Relaxed crystal structures

NiAlCrO4 (Imma), relaxed in r2SCAN+U:
{"group": "Imma", "cell": {"a": 5.737, "b": 5.796, "c": 8.19}, "sites": [["Al", "4e", 0, 0.25, 0.6316], ["Ni", "4c", 0.25, 0.25, 0.25], ["Cr", "4a", 0, 0, 0], ["O", "8h", 0, -0.0005, 0.2423], ["O", "8i", 0.243, 0.25, -0.0037]]}

MgNiSiO4 (Imma), relaxed in r2SCAN+U:
{"group": "Imma", "cell": {"a": 5.664, "b": 5.732, "c": 8.052}, "sites": [["Si", "4e", 0, 0.25, 0.6226], ["Ni", "4c", 0.25, 0.25, 0.25], ["Mg", "4a", 0, 0, 0], ["O", "8h", 0, -0.0144, 0.2571], ["O", "8i", 0.26, 0.25, -0.0054]]}

NiCoAlO4 (Imma), relaxed in r2SCAN+U:
{"group": "Imma", "cell": {"a": 5.634, "b": 5.741, "c": 8.094}, "sites": [["Al", "4e", 0, 0.25, 0.6356], ["Ni", "4c", 0.25, 0.25, 0.25], ["Co", "4a", 0, 0, 0], ["O", "8h", 0, -0.0001, 0.2369], ["O", "8i", 0.2369, 0.25, -0.0045]]}

BeNiMnO4 (Pnma), relaxed in r2SCAN+U:
{"group": "Pbnm", "cell": {"a": 4.543, "b": 9.745, "c": 5.528}, "sites": [["Ni", "4a", 0, 0, 0], ["Mn", "4c", 1.0001, 0.2701, 0.25], ["Be", "4c", 0.4454, 0.0938, 0.25], ["O", "4c", 0.7872, 0.1048, 0.25], ["O", "4c", 0.1941, 0.4388, 0.25], ["O", "8d", 0.269, 0.1718, 0.023]]}

BeNiMnO4 (P4122), relaxed in r2SCAN+U:
{"group": "P4_122", "cell": {"a": 5.576, "c": 7.84}, "sites": [["Ni", "4a", 0, 0.2426, 0], ["Mn", "4b", 0.5, 0.2394, 0], ["Be", "4c", 0.2539, 0.2539, 0.375], ["O", "8d", 0.0019, 0.2658, 0.2608], ["O", "8d", 0.5039, 0.2632, 0.2428]]}

NiCoSiO4 (Imma), relaxed in r2SCAN+U:
{"group": "Imma", "cell": {"a": 5.756, "b": 5.71, "c": 8.099}, "sites": [["Si", "4e", 0, 0.25, 0.6237], ["Ni", "4c", 0.25, 0.25, 0.25], ["Co", "4a", 0, 0, 0], ["O", "8h", 0, -0.0126, 0.2581], ["O", "8i", 0.2656, 0.25, -0.006]]}

NiCoAlO4 (P4122), relaxed in r2SCAN+U:
{"group": "P4_122", "cell": {"a": 5.702, "c": 7.996}, "sites": [["Ni", "4a", 0, 0.2481, 0], ["Co", "4b", 0.5, 0.2514, 0], ["Al", "4c", 0.254, 0.254, 0.375], ["O", "8d", -0.0099, 0.2649, 0.2562], ["O", "8d", 0.5075, 0.2639, 0.2398]]}

NiCoAlO4 (P2/c), relaxed in r2SCAN+U:
{"group": "P2/c", "cell": {"a": 5.704, "b": 5.707, "c": 9.905, "beta": 125.89}, "sites": [["Ni", "2a", 0, 0, 0], ["Co", "2c", 0, 0.5, 0], ["Ni", "2f", 0.5, 0.7528, 0.25], ["Co", "2e", 0, 0.7492, 0.25], ["Al", "4g", 0.3648, 0.2542, 0.3754], ["O", "4g", 0.2425, 0.9911, 0.2559], ["O", "4g", 0.2283, 0.507, 0.2398], ["O", "4g", 0.2362, 0.736, 0.9999], ["O", "4g", 0.759, 0.736, 0.0062]]}

NiAlCrO4 (P4122), relaxed in r2SCAN+U:
{"group": "P4_122", "cell": {"a": 5.779, "c": 8.155}, "sites": [["Ni", "4a", 0, 0.2463, 0], ["Cr", "4b", 0.5, 0.2475, 0], ["Al", "4c", 0.251, 0.251, 0.375], ["O", "8d", -0.0047, 0.2588, 0.253], ["O", "8d", 0.5028, 0.258, 0.2445]]}

NiAlCrO4 (P21), relaxed in r2SCAN+U:
{"group": "P2_1", "cell": {"a": 5.77, "b": 8.293, "c": 5.773, "beta": 91.81}, "sites": [["Ni", "2a", 0.2402, 0, 0.2406], ["Ni", "2a", 0.2412, 0.7509, 0.7372], ["Al", "2a", 0.2619, 0.3787, 0.9875], ["Al", "2a", 0.4996, 0.6248, 0.2429], ["Cr", "2a", 0.0002, 0.1243, 0.7577], ["Cr", "2a", 0.2617, 0.3696, 0.487], ["O", "2a", 0.0326, 0.3868, 0.2194], ["O", "2a", 0.0345, 0.3624, 0.7379], ["O", "2a", 0.2534, 0.1301, 0.5272], ["O", "2a", 0.2538, 0.6096, 0.0126], ["O", "2a", 0.2679, 0.6082, 0.465], ["O", "2a", 0.2689, 0.1492, 0.9774], ["O", "2a", 0.4866, 0.3573, 0.7515], ["O", "2a", 0.4867, 0.3936, 0.233]]}

NiAlCrO4 (P2/c), relaxed in r2SCAN+U:
{"group": "P2/c", "cell": {"a": 5.778, "b": 5.78, "c": 10.031, "beta": 125.6}, "sites": [["Ni", "2a", 0, 0, 0], ["Cr", "2c", 0, 0.5, 0], ["Ni", "2f", 0.5, 0.7537, 0.25], ["Cr", "2e", 0, 0.7522, 0.25], ["Al", "4g", 0.3688, 0.2509, 0.3754], ["O", "4g", 0.2449, 0.9953, 0.2532], ["O", "4g", 0.2378, 0.5025, 0.2446], ["O", "4g", 0.2424, 0.7419, -0.0001], ["O", "4g", 0.7538, 0.7415, 0.0037]]}
